Relaxed surfaces of RbK2Na6Sb3 (P-3m1)

Miller indices refer to the conventional cell with roughly a = 5.4 Å, c = 13.3 Å. A slab's termination, or an adsorbate's site, needn't be the most stable one. Unless it was free, the lattice is the bulk crystal's, which may come from another functional.

A (0001) slab (4 K, 12 Na, 2 Rb and 6 Sb atoms), relaxed in r2SCAN:
24
Lattice="5.4882 0 0 0 9.5059 0 0 0 29.3699" pbc="T T F"
Rb 0 9.484 7.916
Na 0 6.038 9.185
Na 2.744 1.854 9.4
Sb 2.744 7.997 10.071
Sb 0 3.09 10.306
Na 2.744 4.818 10.9
Na 0 9.473 11.355
K 0 6.276 12.518
K 2.744 1.648 12.566
Na 0 3.171 13.546
Na 2.744 7.919 13.5
Sb 2.744 4.779 14.683
Sb 0 9.48 14.687
Na 2.744 1.582 15.823
Na 0 6.34 15.87
K 0 3.105 16.803
K 2.744 7.983 16.852
Na 2.744 4.786 18.015
Na 0 9.44 18.47
Sb 2.744 1.663 19.064
Sb 0 6.262 19.299
Na 0 2.899 19.97
Na 2.744 8.22 20.185
Rb 2.744 4.775 21.454

A (0001) slab (2 K, 6 Na, 1 Rb and 3 Sb atoms), relaxed in r2SCAN with the first 4 atoms held:
12
Lattice="5.4882 0 0 -2.7441 4.7529 0 0 0 28.1901" pbc="T T F"
Na 0 3.169 12.379
Sb 0 0 13.505
Na 2.744 1.584 14.631
K 0 3.169 15.722
Na 2.744 1.584 7.768
Sb 0 3.169 9.077
Na 0 0 9.353
K 2.744 1.584 11.155
Na 0 0 16.939
Sb 2.744 1.584 18.299
Na 0 3.169 18.848
Rb 0 0 20.708

A (10-11) slab (12 K, 36 Na, 6 Rb and 18 Sb atoms), relaxed in r2SCAN:
72
Lattice="5.4882 0 0 0 28.5677 0 0 0 29.3649" pbc="T T F"
Rb 2.744 27.069 7.84
K 2.744 7.983 8.118
K 2.744 17.53 8.102
Na 2.744 1.958 9.115
Na 2.744 11.449 9.062
Na 2.744 20.988 9.065
Na 0 25.084 9.262
Na 0 6.115 9.357
Na 0 15.698 9.356
Sb 0 9.464 10.032
Sb 0 18.981 10.041
Sb 0 28.558 10.012
Sb 2.744 14.411 10.245
Sb 2.744 23.911 10.195
Sb 2.744 4.888 10.284
Na 0 12.69 10.686
Na 0 3.161 10.848
Na 0 22.172 10.868
Na 2.744 27.065 11.262
Na 2.744 7.945 11.401
Na 2.744 17.469 11.387
K 2.744 1.709 12.442
Rb 2.744 11.231 12.441
K 2.744 20.696 12.391
Rb 0 25.384 12.502
K 0 6.256 12.58
K 0 15.753 12.58
Na 0 0.072 13.469
Na 0 9.511 13.506
Na 0 19.043 13.457
Na 2.744 23.78 13.521
Na 2.744 4.775 13.594
Na 2.744 14.321 13.643
Sb 0 22.195 14.595
Sb 0 3.188 14.682
Sb 2.744 7.915 14.704
Sb 2.744 17.472 14.682
Sb 2.744 27.029 14.661
Sb 0 12.749 14.77
Na 2.744 20.623 15.722
Na 2.744 1.602 15.771
Na 2.744 11.164 15.844
Na 0 6.305 15.896
Na 0 15.901 15.908
Na 0 25.433 15.859
K 0 0.12 16.784
K 0 19.19 16.785
K 2.744 4.667 16.923
Rb 0 9.56 16.863
Rb 2.744 23.713 16.924
K 2.744 14.248 16.974
Na 2.744 17.475 17.978
Na 2.744 26.999 17.964
Na 2.744 7.879 18.103
Na 0 3.215 18.517
Na 0 12.772 18.496
Na 0 22.254 18.679
Sb 2.744 1.489 19.081
Sb 2.744 20.533 19.12
Sb 2.744 11.033 19.17
Sb 0 15.963 19.324
Sb 0 25.48 19.333
Sb 0 6.386 19.353
Na 0 0.261 20.008
Na 0 19.246 20.009
Na 0 9.86 20.103
Na 2.744 4.418 20.25
Na 2.744 13.956 20.3
Na 2.744 23.495 20.302
K 2.744 26.961 21.247
K 2.744 17.414 21.263
Rb 2.744 7.875 21.525

A (10-12) slab (6 K, 18 Na, 3 Rb and 9 Sb atoms), relaxed in r2SCAN with the first 14 atoms held:
36
Lattice="5.4882 0 0 0 16.4863 0 0 0 27.5031" pbc="T T F"
Na 2.744 0.044 11.833
Na 0 8.221 11.786
K 2.744 6.401 12.441
Sb 0 14.696 12.478
Na 0 4.596 13.106
Na 2.744 12.883 13.137
Sb 2.744 2.762 13.752
Rb 0 11.005 13.752
Na 0 0.929 14.397
Na 2.744 9.128 14.366
Sb 0 7.314 15.025
K 2.744 15.61 15.062
Na 2.744 5.48 15.67
Na 0 13.79 15.717
Na 0 0.208 7.557
Na 0 3.353 7.978
Sb 2.744 1.178 8.544
K 0 9.119 8.696
Na 2.744 6.693 9.115
Rb 2.744 14.11 9.546
Sb 0 5.661 9.998
Na 2.744 3.661 10.431
Na 0 11.984 10.807
K 0 1.636 10.978
Sb 2.744 10.185 10.971
K 0 3.888 16.526
Sb 2.744 11.826 16.532
Na 0 10.026 16.696
Na 2.744 1.863 17.072
Sb 0 16.35 17.505
Rb 2.744 7.9 17.957
Na 2.744 15.318 18.388
K 0 12.891 18.807
Sb 2.744 4.346 18.959
Na 0 2.171 19.525
Na 0 5.317 19.946

A (10-13) slab (16 K, 48 Na, 8 Rb and 24 Sb atoms), relaxed in r2SCAN with the first 34 atoms held:
96
Lattice="10.9764 0 0 2.7441 19.6151 0 0 0 28.9556" pbc="T T F"
Rb 5.488 9.25 12.282
Rb 10.976 9.25 12.282
Na 2.744 7.288 12.512
Na 8.232 7.288 12.512
Sb 5.488 5.38 12.799
Sb 10.976 5.38 12.799
Na 2.744 3.455 13.068
Na 8.232 3.455 13.068
K 5.488 1.541 13.349
K 10.976 1.541 13.349
Na 5.488 19.255 13.644
Na 10.976 19.255 13.644
Sb 2.744 17.33 13.913
Sb 8.232 17.33 13.913
Na 5.488 15.405 14.183
Na 10.976 15.405 14.183
K 2.744 13.504 14.478
K 8.232 13.504 14.478
Na 5.488 11.59 14.759
Na 10.976 11.59 14.759
Sb 2.744 9.665 15.028
Sb 8.232 9.665 15.028
Na 5.488 7.757 15.315
Na 10.976 7.757 15.315
Rb 2.744 5.795 15.545
Rb 8.232 5.795 15.545
Na 5.488 3.833 15.776
Na 10.976 3.833 15.776
Sb 2.744 1.925 16.063
Sb 8.232 1.925 16.063
Na 0 -0.001 16.332
Na 5.488 -0.001 16.332
K 5.488 17.701 16.613
K 10.976 17.701 16.613
Na 10.898 16.065 7.129
Na 5.382 16.545 7.314
K 0.411 0.61 7.967
Na 4.324 0.061 8.353
Sb 2.547 16.856 8.43
Sb 8.244 16.865 8.458
Na 10.741 18.902 8.462
Na 5.482 8.017 8.591
Na 10.97 7.989 8.65
Rb 2.762 13.187 8.67
Rb 8.15 13.186 8.711
Sb 2.739 9.099 9.555
Sb 8.221 9.104 9.553
Na 5.465 10.917 9.579
Na 10.961 10.937 9.561
K 2.791 5.32 10.041
K 8.192 5.326 10.034
Na 5.51 2.919 10.539
Sb 2.715 1.357 10.627
Sb 8.281 1.365 10.678
Na 10.969 3.059 10.662
K 5.421 17.002 10.784
K 10.955 16.564 10.899
Na 13.539 18.831 10.988
Na 8.401 18.824 11.058
Na 2.802 15.073 11.545
Na 8.101 15.101 11.56
Sb 5.472 13.185 11.744
Sb 10.958 13.143 11.786
Na 2.733 11.338 11.93
Na 8.227 11.331 11.943
Na 2.737 15.682 16.937
Na 8.222 15.675 16.951
Sb 5.47 13.843 17.088
Sb 10.96 13.804 17.143
Na 2.603 11.86 17.342
Na 8.294 11.889 17.353
Na 2.914 8.18 17.876
Na 8.045 8.179 17.934
K 5.464 10.445 18.004
K 10.903 10.005 18.13
Na 8.227 4.278 18.252
Sb 5.544 6.007 18.272
Sb 10.94 6.01 18.306
Na 2.765 4.496 18.418
Rb 5.425 1.993 18.971
Rb 11.048 1.991 18.963
Na 5.468 15.959 19.304
Na 10.946 15.998 19.326
Sb 2.732 17.769 19.345
Sb 8.216 17.779 19.341
K 2.654 13.775 20
K 8.235 13.764 20.041
Na 10.967 18.881 20.257
Sb 2.747 10.21 20.428
Na 5.475 18.789 20.361
Na 5.227 8.148 20.462
Sb 8.039 10.213 20.455
Na 1.516 7.41 20.572
K 8.602 6.815 20.933
Na 10.864 10.596 21.576
Na 5.409 11.061 21.719
